Relaxed structures: R32 Ni3S2(01-12) on Pa-3 SrN2O6(110)

4 cells of Ni3S2(01-12) on 1 of SrN2O6(110), with [01-1-1] along [001]; the film is strained by −4.0% and −4.5% in the plane and +4.7% along its normal. The learned potential PET-MAD placed the film on the substrate, for up to three pairs of terminations. DFT then relaxed up to 6 Å on each side of the interface, with the rest of the substrate held and the rest of the film rigid, and the same atoms of each slab alone.

The strained slab of R32 Ni3S2(01-12) alone (60 Ni and 40 S atoms), relaxed in r2SCAN+rVV10:
100
Lattice="7.684 0 0 0 10.8668 0 0 0 28" pbc="T T F"
S 7.337 0.692 7.044
S 3.489 6.127 7.043
Ni 0.346 2.663 7.111
Ni 4.182 8.099 7.113
Ni 1.754 5.053 7.73
Ni 5.602 10.485 7.735
Ni 1.657 0.728 7.922
S 3.901 0.933 7.947
Ni 5.494 6.161 7.918
Ni 5.847 2.011 7.975
S 0.053 6.367 7.952
Ni 1.998 7.445 7.971
S 1.902 3.071 8.392
S 5.74 8.501 8.395
S 5.673 4.069 8.502
S 1.833 9.502 8.503
Ni 3.887 2.852 9.172
Ni 7.647 3.685 9.242
Ni 0.044 8.287 9.176
Ni 3.805 9.119 9.245
Ni 4.74 0.537 9.891
Ni 0.898 5.969 9.891
Ni 4.678 5.17 10.055
Ni 0.836 10.604 10.056
Ni 1.885 3.104 10.631
Ni 5.726 8.539 10.633
Ni 5.779 3.046 10.698
Ni 1.937 8.48 10.699
S 3.772 3.762 11.442
S 7.668 3.835 11.435
S 7.614 9.195 11.443
S 3.825 9.268 11.437
S 1.857 1.074 11.48
S 5.699 6.507 11.481
S 5.796 1.107 11.588
S 1.954 6.541 11.587
Ni 3.799 0.405 12.19
Ni 7.641 5.838 12.19
Ni 7.658 0.361 12.256
Ni 3.816 5.795 12.256
Ni 0.941 2.523 12.966
Ni 4.783 2.523 12.966
Ni 0.941 7.957 12.966
Ni 4.783 7.957 12.966
Ni 1.909 0.415 13.724
Ni 5.751 0.415 13.724
Ni 1.909 5.848 13.724
Ni 5.751 5.848 13.724
S 3.816 1.11 14.438
S 7.658 1.11 14.438
S 3.816 6.544 14.438
S 7.658 6.544 14.438
S 1.87 3.827 14.486
S 5.712 3.827 14.486
S 1.87 9.261 14.486
S 5.712 9.261 14.486
Ni 3.777 3.13 15.202
Ni 7.619 3.13 15.202
Ni 3.777 8.564 15.202
Ni 7.619 8.564 15.202
Ni 0.912 5.246 15.958
Ni 4.755 5.246 15.958
Ni 0.912 10.679 15.958
Ni 4.755 10.679 15.958
Ni 1.894 3.128 16.7
Ni 5.736 3.128 16.7
Ni 1.894 8.561 16.7
Ni 5.736 8.561 16.7
S 3.813 3.815 17.42
S 7.655 3.815 17.42
S 3.813 9.249 17.42
S 7.655 9.249 17.42
S 1.872 1.107 17.465
S 5.714 1.107 17.465
S 1.872 6.54 17.465
S 5.714 6.54 17.465
Ni 3.78 0.402 18.207
Ni 7.622 0.402 18.207
Ni 3.78 5.835 18.207
Ni 7.622 5.835 18.207
Ni 0.97 2.508 18.94
Ni 4.812 2.508 18.94
Ni 0.97 7.942 18.94
Ni 4.812 7.942 18.94
Ni 1.866 0.324 19.735
Ni 5.708 0.324 19.735
Ni 1.866 5.758 19.735
Ni 5.708 5.758 19.735
S 3.794 1.089 20.344
S 7.636 1.089 20.344
S 3.794 6.523 20.344
S 7.636 6.523 20.344
S 1.723 3.81 20.634
S 5.565 3.81 20.634
S 1.723 9.244 20.634
S 5.565 9.244 20.634
Ni 3.625 3.068 21.018
Ni 7.467 3.068 21.018
Ni 3.625 8.501 21.018
Ni 7.467 8.501 21.018

The interface (28 N, 60 Ni, 84 O, 40 S and 14 Sr atoms), relaxed in r2SCAN+rVV10:
226
Lattice="7.684 0 0 0 10.8668 0 0 0 50.4" pbc="T T F"
O 0.9 1.478 7.307
O 1.014 3.648 7.292
N 0.66 2.595 7.803
O 2.029 6.679 8.14
O 5.483 4.464 8.166
O 7.678 2.624 8.902
O 7.231 8.346 8.898
O 4.092 3.133 9.183
N 5.054 3.917 9.192
Sr 0.042 5.324 9.207
N 2.544 7.091 9.19
O 3.641 7.663 9.212
Sr 0 0.117 9.321
N 6.407 8.258 9.842
O 5.633 4.154 10.306
O 1.929 6.908 10.297
O 5.847 9.307 10.279
O 2.186 1.137 10.448
O 6.136 7.158 10.355
O 2.085 9.839 10.372
N 2.64 0.019 10.79
O 5.924 1.325 10.804
O 1.716 4.021 10.841
O 3.62 10.813 11.542
Sr 3.85 2.792 11.823
Sr 3.814 8.134 11.81
O 7.465 0.32 11.946
N 6.424 1.024 11.909
N 1.194 4.406 11.915
O 0.171 5.118 11.89
O 4.017 5.526 12.152
N 5.035 5.48 12.878
O 5.897 1.418 12.961
O 1.699 4.075 13.007
O 5.612 6.539 13.211
O 1.758 7.095 13.236
O 1.64 9.26 13.211
O 5.477 4.377 13.269
O 2.098 1.304 13.546
O 5.518 9.514 13.498
N 1.195 8.15 13.586
O 0.168 8.102 14.313
Sr 0 0 14.612
N 2.646 1.691 14.612
O 3.674 2.418 14.563
Sr 0 5.433 14.612
N 5.037 9.176 14.612
O 4.011 8.449 14.66
O 7.516 2.765 14.91
N 6.488 2.717 15.638
O 2.166 1.352 15.726
O 5.586 9.563 15.677
O 2.098 4.368 15.916
O 6.008 1.603 15.976
O 5.94 3.783 16.024
O 2.166 6.548 15.964
O 6.008 6.798 16.214
N 2.646 5.433 16.302
O 1.744 9.454 16.263
O 3.674 5.385 17.03
Sr 3.842 2.717 17.328
N 6.488 6.46 17.328
Sr 3.842 8.15 17.328
N 1.195 9.841 17.328
O 0.168 10.568 17.28
O 7.516 5.732 17.377
O 4.011 0.048 17.627
N 5.037 0 18.354
O 5.94 6.846 18.394
O 1.676 9.502 18.442
O 1.744 1.651 18.632
O 5.586 1.066 18.741
O 1.676 3.831 18.681
O 5.518 9.753 18.693
O 5.518 4.081 18.931
N 1.195 2.717 19.019
O 2.098 6.737 18.979
O 0.168 2.668 19.746
Sr 0 0 20.045
N 5.037 3.743 20.045
Sr 0 5.433 20.045
N 2.646 7.124 20.045
O 3.674 7.852 19.997
O 4.011 3.015 20.093
O 7.516 8.198 20.344
O 5.586 4.129 21.111
N 6.488 8.15 21.071
O 2.176 6.781 21.154
O 2.174 1.08 21.417
O 6.028 7.042 21.433
O 5.921 9.206 21.422
O 2.064 9.777 21.377
O 5.945 1.345 21.643
O 1.766 4.011 21.702
N 2.627 10.827 21.757
O 3.643 10.768 22.488
O 7.508 0.327 22.745
N 6.437 0.983 22.733
O 0.208 5.125 22.718
Sr 3.811 2.634 22.84
N 1.224 4.387 22.758
Sr 3.87 8.131 22.795
O 4.024 5.43 23.075
O 5.867 1.274 23.809
N 5.021 5.373 23.814
O 1.679 4.017 23.867
O 1.684 9.079 24.141
O 5.482 4.262 24.167
O 5.586 6.421 24.212
O 1.867 6.924 24.286
O 5.707 9.327 24.284
O 2.232 1.221 24.56
N 1.331 7.994 24.656
Sr 0.016 10.805 25.327
Sr 7.622 5.309 25.372
O 4.096 8.446 25.442
N 5.207 8.997 25.417
O 0.431 7.975 25.525
N 2.606 1.771 25.646
O 3.561 2.549 25.646
O 7.451 2.731 25.556
O 5.858 9.229 26.445
N 6.638 2.654 26.522
O 1.947 1.498 26.684
O 6.229 1.505 26.852
O 6.275 3.673 27.123
S 0.377 5.806 28.291
S 4.198 5.771 28.262
S 4.206 10.735 28.295
S 0.397 10.574 28.354
Ni 2.275 0.635 28.733
Ni 6.148 0.635 28.773
Ni 6.119 6.402 28.943
Ni 2.3 6.397 28.959
Ni 3.404 4.361 29.737
Ni 7.214 4.35 29.717
Ni 3.287 9.601 29.816
Ni 7.082 9.541 29.858
Ni 0.402 1.003 30.279
Ni 4.232 1.032 30.258
Ni 0.403 6.518 30.434
Ni 4.247 6.531 30.414
S 2.315 0.349 31.044
S 6.143 0.345 31.036
S 0.433 3.011 31.085
S 4.279 3.017 31.106
S 2.319 5.791 31.149
S 6.153 5.793 31.141
S 0.431 8.467 31.297
S 4.274 8.482 31.267
Ni 2.332 3.733 31.847
Ni 6.179 3.736 31.847
Ni 2.308 9.211 31.96
Ni 6.138 9.21 31.988
Ni 3.314 1.603 32.582
Ni 7.154 1.601 32.577
Ni 3.288 7.058 32.655
Ni 7.124 7.05 32.662
Ni 0.44 3.727 33.347
Ni 4.282 3.728 33.347
Ni 0.414 9.16 33.433
Ni 4.248 9.161 33.432
S 0.429 0.32 34.148
S 4.271 0.32 34.148
S 2.353 3.035 34.078
S 6.198 3.034 34.076
S 0.429 5.753 34.148
S 4.271 5.753 34.148
S 2.323 8.478 34.158
S 6.161 8.481 34.161
Ni 2.335 1.017 34.865
Ni 6.177 1.017 34.865
Ni 2.335 6.45 34.865
Ni 6.177 6.45 34.865
Ni 3.304 4.341 35.62
Ni 7.146 4.341 35.62
Ni 3.304 9.774 35.62
Ni 7.146 9.774 35.62
Ni 0.431 1.016 36.377
Ni 4.273 1.016 36.377
Ni 0.431 6.449 36.377
Ni 4.273 6.449 36.377
S 2.337 0.32 37.091
S 6.179 0.32 37.091
S 0.392 3.037 37.139
S 4.234 3.037 37.139
S 2.337 5.754 37.091
S 6.179 5.754 37.091
S 0.392 8.47 37.139
S 4.234 8.47 37.139
Ni 2.308 3.731 37.852
Ni 6.15 3.731 37.852
Ni 2.308 9.164 37.852
Ni 6.15 9.164 37.852
Ni 3.308 1.612 38.628
Ni 7.15 1.612 38.628
Ni 3.308 7.045 38.628
Ni 7.15 7.045 38.628
Ni 0.412 3.768 39.346
Ni 4.254 3.768 39.346
Ni 0.412 9.201 39.346
Ni 4.254 9.201 39.346
S 2.313 3.034 40.045
S 6.155 3.034 40.045
S 2.313 8.467 40.045
S 6.155 8.467 40.045
S 0.47 0.345 40.164
S 4.312 0.345 40.164
S 0.47 5.778 40.164
S 4.312 5.778 40.164
Ni 2.403 1.087 40.909
Ni 6.245 1.087 40.909
Ni 2.403 6.521 40.909
Ni 6.245 6.521 40.909
Ni 3.192 4.266 41.483
Ni 7.034 4.266 41.483
Ni 3.192 9.699 41.483
Ni 7.034 9.699 41.483
Ni 0.551 0.735 42.351
Ni 4.393 0.735 42.351
Ni 0.551 6.169 42.351
Ni 4.393 6.169 42.351
S 2.472 0.161 43.055
S 6.314 0.161 43.055
S 2.472 5.595 43.055
S 6.314 5.595 43.055

The strained slab of R32 Ni3S2(01-12) alone (60 Ni and 40 S atoms), relaxed in r2SCAN+rVV10:
100
Lattice="7.684 0 0 0 10.8668 0 0 0 28" pbc="T T F"
S 0.251 0.077 6.614
S 4.093 0.077 6.614
S 0.251 5.51 6.614
S 4.093 5.51 6.614
Ni 2.171 0.687 7.279
Ni 6.014 0.687 7.28
Ni 2.171 6.12 7.279
Ni 6.013 6.119 7.279
Ni 3.307 4.194 8.149
Ni 7.149 4.194 8.149
Ni 3.307 9.628 8.149
Ni 7.149 9.628 8.149
Ni 0.308 0.983 8.74
Ni 4.15 0.983 8.74
Ni 0.308 6.416 8.74
Ni 4.15 6.416 8.74
S 2.228 0.29 9.496
S 6.07 0.29 9.496
S 2.228 5.723 9.496
S 6.07 5.723 9.496
S 0.38 2.962 9.566
S 4.222 2.962 9.566
S 0.38 8.395 9.566
S 4.222 8.395 9.566
Ni 2.269 3.688 10.285
Ni 6.112 3.688 10.284
Ni 2.269 9.121 10.284
Ni 6.111 9.121 10.284
Ni 3.235 1.551 11.002
Ni 7.077 1.551 11.002
Ni 3.235 6.984 11.002
Ni 7.077 6.984 11.002
Ni 0.373 3.663 11.765
Ni 4.215 3.663 11.765
Ni 0.373 9.096 11.764
Ni 4.215 9.096 11.764
S 0.377 0.255 12.525
S 4.219 0.255 12.525
S 2.284 2.978 12.499
S 6.126 2.978 12.499
S 0.377 5.689 12.525
S 4.219 5.689 12.525
S 2.284 8.411 12.499
S 6.126 8.411 12.499
Ni 2.283 0.952 13.242
Ni 6.125 0.952 13.242
Ni 2.283 6.386 13.242
Ni 6.125 6.386 13.242
Ni 3.252 4.276 13.996
Ni 7.094 4.276 13.996
Ni 3.252 9.71 13.996
Ni 7.094 9.71 13.996
Ni 0.379 0.952 14.754
Ni 4.221 0.952 14.754
Ni 0.379 6.385 14.754
Ni 4.221 6.385 14.754
S 2.285 0.256 15.468
S 6.127 0.256 15.468
S 0.339 2.972 15.515
S 4.181 2.972 15.515
S 2.285 5.689 15.468
S 6.127 5.689 15.468
S 0.339 8.405 15.515
S 4.181 8.405 15.515
Ni 2.255 3.666 16.229
Ni 6.097 3.666 16.229
Ni 2.255 9.1 16.229
Ni 6.097 9.1 16.229
Ni 3.256 1.547 17.004
Ni 7.098 1.547 17.004
Ni 3.256 6.981 17.004
Ni 7.098 6.981 17.004
Ni 0.36 3.703 17.723
Ni 4.202 3.703 17.723
Ni 0.36 9.137 17.723
Ni 4.202 9.137 17.723
S 2.261 2.969 18.422
S 6.103 2.969 18.422
S 2.261 8.403 18.422
S 6.103 8.403 18.422
S 0.417 0.28 18.541
S 4.26 0.28 18.541
S 0.417 5.714 18.541
S 4.26 5.714 18.541
Ni 2.351 1.023 19.285
Ni 6.193 1.023 19.285
Ni 2.351 6.456 19.285
Ni 6.193 6.456 19.285
Ni 3.139 4.202 19.86
Ni 6.981 4.202 19.86
Ni 3.139 9.635 19.86
Ni 6.981 9.635 19.86
Ni 0.499 0.671 20.727
Ni 4.341 0.671 20.727
Ni 0.499 6.104 20.727
Ni 4.341 6.104 20.727
S 2.419 0.097 21.431
S 6.261 0.097 21.431
S 2.419 5.53 21.431
S 6.261 5.53 21.431

The interface (28 N, 60 Ni, 84 O, 40 S and 14 Sr atoms), relaxed in r2SCAN+rVV10:
226
Lattice="7.684 0 0 0 10.8668 0 0 0 50.4" pbc="T T F"
O 0.9 1.478 7.578
O 1.014 3.648 7.563
N 0.66 2.595 8.075
O 5.483 4.464 8.438
O 2.029 6.679 8.412
O 7.678 2.624 9.173
O 7.231 8.346 9.169
O 4.092 3.133 9.455
N 5.054 3.917 9.463
Sr 0.042 5.324 9.478
N 2.544 7.091 9.461
O 3.641 7.663 9.483
Sr 0 0.117 9.592
N 6.407 8.258 10.113
O 5.847 9.307 10.55
O 5.633 4.154 10.578
O 1.929 6.908 10.569
O 6.136 7.158 10.626
O 2.085 9.839 10.644
O 2.186 1.137 10.719
N 2.64 0.019 11.062
O 5.924 1.325 11.076
O 1.716 4.021 11.113
O 3.62 10.813 11.814
Sr 3.85 2.792 12.095
Sr 3.814 8.134 12.081
O 7.465 0.32 12.217
N 6.424 1.024 12.18
N 1.194 4.406 12.187
O 0.171 5.118 12.162
O 4.017 5.526 12.423
N 5.035 5.48 13.15
O 5.897 1.418 13.232
O 1.699 4.075 13.279
O 5.477 4.377 13.541
O 5.612 6.539 13.482
O 1.758 7.095 13.507
O 1.64 9.26 13.482
O 2.098 1.304 13.817
O 5.518 9.514 13.769
N 1.195 8.15 13.857
O 0.168 8.102 14.584
O 3.674 2.418 14.835
Sr 0 0 14.883
N 2.646 1.691 14.883
Sr 0 5.433 14.883
O 4.011 8.449 14.931
N 5.037 9.176 14.883
O 7.516 2.765 15.181
N 6.488 2.717 15.909
O 5.586 9.563 15.949
O 2.166 1.352 15.997
O 6.008 1.603 16.247
O 2.098 4.368 16.187
O 2.166 6.548 16.235
O 5.94 3.783 16.296
O 6.008 6.798 16.485
O 1.744 9.454 16.534
N 2.646 5.433 16.574
O 3.674 5.385 17.301
Sr 3.842 2.717 17.6
O 7.516 5.732 17.648
N 6.488 6.46 17.6
Sr 3.842 8.15 17.6
N 1.195 9.841 17.6
O 0.168 10.568 17.551
O 4.011 0.048 17.898
N 5.037 0 18.626
O 5.94 6.846 18.665
O 1.676 9.502 18.714
O 1.744 1.651 18.904
O 5.586 1.066 19.012
O 1.676 3.831 18.952
O 5.518 9.753 18.964
O 5.518 4.081 19.202
N 1.195 2.717 19.29
O 2.098 6.737 19.25
O 0.168 2.668 20.018
Sr 0 0 20.316
N 5.037 3.743 20.316
Sr 0 5.433 20.316
N 2.646 7.124 20.316
O 3.674 7.852 20.268
O 4.011 3.015 20.365
O 7.516 8.198 20.615
N 6.488 8.15 21.342
O 5.586 4.129 21.382
O 2.176 6.788 21.425
O 2.143 1.08 21.647
O 6.007 7.044 21.672
O 5.947 9.21 21.732
O 2.066 9.776 21.695
O 6.036 1.357 21.93
O 1.753 4.036 21.98
N 2.628 10.852 22.009
O 3.68 10.836 22.685
N 6.433 0.946 23.041
Sr 3.831 2.722 23.039
N 1.283 4.507 23.039
O 0.27 5.242 23.002
O 7.44 0.204 23.112
Sr 3.874 8.195 23.079
O 4.114 5.6 23.345
N 5.173 5.451 23.994
O 5.824 1.278 24.085
O 1.821 4.238 24.138
O 5.627 4.313 24.21
O 5.785 6.46 24.433
O 2.034 1.351 24.528
O 1.81 7.164 24.45
O 1.81 9.335 24.572
N 1.341 8.23 24.915
O 5.412 9.452 24.96
N 2.504 1.707 25.642
O 3.42 2.53 25.723
O 7.544 2.845 25.659
Sr 0.151 5.506 25.718
Sr 7.556 10.855 25.747
O 4.053 8.002 25.838
O 0.399 8.18 25.752
N 5.034 8.734 25.94
N 6.535 2.909 26.407
O 1.98 1.18 26.682
O 6.004 1.825 26.809
O 6.109 3.997 26.822
O 5.738 8.78 26.996
Ni 1.678 1.896 28.586
Ni 1.644 7.394 28.64
Ni 5.473 7.569 28.566
Ni 5.491 1.978 28.731
S 1.558 5.376 29.219
S 7.438 8.022 29.221
S 3.504 8.053 29.182
S 7.48 2.615 29.289
S 3.537 2.659 29.264
S 5.426 5.491 29.281
S 1.556 10.763 29.358
S 5.414 10.804 29.373
Ni 3.517 4.68 29.943
Ni 7.35 4.647 29.969
Ni 3.507 10.038 29.982
Ni 7.342 10.029 30.019
Ni 4.473 6.832 30.743
Ni 0.676 1.308 30.812
Ni 4.457 1.354 30.796
Ni 0.623 6.74 30.799
Ni 1.618 4.658 31.483
Ni 5.45 4.694 31.473
Ni 1.612 10.081 31.522
Ni 5.44 10.102 31.521
S 7.362 5.345 32.248
S 3.52 5.367 32.209
S 1.638 2.647 32.301
S 5.47 2.663 32.288
S 1.623 8.06 32.295
S 5.469 8.081 32.3
S 3.512 10.796 32.266
S 7.358 10.788 32.265
Ni 3.549 1.955 33.026
Ni 7.382 1.952 33.01
Ni 3.542 7.377 33.005
Ni 7.379 7.372 33.011
Ni 0.667 4.066 33.744
Ni 4.509 4.079 33.733
Ni 0.663 9.496 33.754
Ni 4.506 9.498 33.755
Ni 1.655 1.953 34.506
Ni 5.497 1.953 34.506
Ni 1.655 7.387 34.506
Ni 5.497 7.387 34.506
S 3.562 2.649 35.221
S 7.404 2.649 35.221
S 3.562 8.082 35.221
S 7.404 8.082 35.221
S 1.616 5.366 35.268
S 5.458 5.366 35.268
S 1.616 10.799 35.268
S 5.458 10.799 35.268
Ni 3.523 4.669 35.984
Ni 7.365 4.669 35.984
Ni 3.523 10.103 35.984
Ni 7.365 10.103 35.984
Ni 0.65 1.345 36.739
Ni 4.492 1.345 36.739
Ni 0.65 6.779 36.739
Ni 4.492 6.779 36.739
Ni 1.636 4.669 37.486
Ni 5.478 4.669 37.486
Ni 1.636 10.103 37.486
Ni 5.478 10.103 37.486
S 1.61 2.647 38.247
S 5.452 2.647 38.247
S 3.552 5.354 38.218
S 7.394 5.354 38.218
S 1.61 8.08 38.247
S 5.452 8.08 38.247
S 3.552 10.787 38.218
S 7.394 10.787 38.218
Ni 3.52 1.947 38.967
Ni 7.362 1.947 38.967
Ni 3.52 7.381 38.967
Ni 7.362 7.381 38.967
Ni 0.699 4.07 39.725
Ni 4.541 4.07 39.725
Ni 0.699 9.504 39.725
Ni 4.541 9.504 39.725
Ni 1.611 1.892 40.443
Ni 5.454 1.892 40.443
Ni 1.611 7.325 40.443
Ni 5.454 7.325 40.443
S 3.503 2.639 41.144
S 7.345 2.639 41.144
S 3.503 8.072 41.144
S 7.345 8.072 41.144
S 1.577 5.328 41.447
S 5.419 5.328 41.447
S 1.577 10.762 41.447
S 5.419 10.762 41.447
Ni 3.476 4.577 41.904
Ni 7.318 4.577 41.904
Ni 3.476 10.011 41.904
Ni 7.318 10.011 41.904
Ni 0.445 1.305 42.507
Ni 4.287 1.305 42.507
Ni 0.445 6.739 42.507
Ni 4.287 6.739 42.507

The strained slab of R32 Ni3S2(01-12) alone (60 Ni and 40 S atoms), relaxed in r2SCAN+rVV10:
100
Lattice="7.684 0 0 0 10.8668 0 0 0 26.88" pbc="T T F"
S 0.594 2.983 6.714
S 4.435 2.984 6.713
S 0.593 8.417 6.711
S 4.435 8.416 6.716
S 1.967 0.29 7.193
S 5.809 0.29 7.193
S 1.967 5.724 7.193
S 5.809 5.724 7.194
Ni 2.558 2.365 7.349
Ni 6.4 2.365 7.348
Ni 2.556 7.8 7.35
Ni 6.401 7.798 7.351
Ni 3.83 4.783 7.736
Ni 7.672 4.783 7.736
Ni 3.83 10.217 7.736
Ni 7.672 10.216 7.735
Ni 0.779 1.518 8.645
Ni 4.621 1.518 8.645
Ni 0.779 6.951 8.646
Ni 4.62 6.952 8.645
Ni 1.861 4.768 9.27
Ni 5.703 4.768 9.27
Ni 1.861 10.201 9.27
Ni 5.704 10.201 9.27
S 3.757 0.027 10.069
S 7.599 0.027 10.069
S 1.813 2.752 10.14
S 5.655 2.752 10.14
S 3.757 5.461 10.07
S 7.599 5.461 10.07
S 1.813 8.186 10.14
S 5.655 8.186 10.14
Ni 3.719 2.05 10.866
Ni 7.561 2.05 10.866
Ni 3.719 7.484 10.866
Ni 7.561 7.484 10.866
Ni 0.88 4.174 11.578
Ni 4.722 4.174 11.578
Ni 0.88 9.608 11.577
Ni 4.722 9.608 11.577
Ni 1.846 2.06 12.351
Ni 5.688 2.06 12.351
Ni 1.846 7.493 12.351
Ni 5.688 7.493 12.351
S 1.806 0.039 13.113
S 5.648 0.039 13.113
S 3.752 2.756 13.066
S 7.594 2.756 13.066
S 1.806 5.473 13.113
S 5.648 5.473 13.113
S 3.752 8.189 13.066
S 7.594 8.189 13.066
Ni 3.713 4.776 13.83
Ni 7.555 4.776 13.83
Ni 3.713 10.209 13.83
Ni 7.555 10.209 13.83
Ni 0.84 1.452 14.585
Ni 4.682 1.452 14.585
Ni 0.84 6.886 14.585
Ni 4.682 6.886 14.585
Ni 1.826 4.776 15.331
Ni 5.668 4.776 15.331
Ni 1.826 10.21 15.331
Ni 5.668 10.21 15.331
S 3.742 0.027 16.064
S 7.584 0.027 16.064
S 1.801 2.753 16.092
S 5.643 2.753 16.092
S 3.742 5.461 16.064
S 7.584 5.461 16.064
S 1.801 8.187 16.092
S 5.643 8.187 16.092
Ni 3.71 2.054 16.813
Ni 7.552 2.054 16.813
Ni 3.71 7.488 16.813
Ni 7.552 7.488 16.813
Ni 0.889 4.177 17.57
Ni 4.731 4.177 17.57
Ni 0.889 9.611 17.57
Ni 4.731 9.611 17.57
Ni 1.802 1.998 18.288
Ni 5.644 1.998 18.288
Ni 1.802 7.432 18.288
Ni 5.644 7.432 18.288
S 3.693 2.746 18.99
S 7.535 2.746 18.99
S 3.693 8.179 18.99
S 7.535 8.179 18.99
S 1.767 0.002 19.293
S 5.609 0.002 19.293
S 1.767 5.435 19.293
S 5.609 5.435 19.293
Ni 3.666 4.684 19.749
Ni 7.508 4.684 19.749
Ni 3.666 10.118 19.749
Ni 7.508 10.118 19.749
Ni 0.635 1.412 20.353
Ni 4.477 1.412 20.353
Ni 0.635 6.846 20.353
Ni 4.477 6.846 20.353
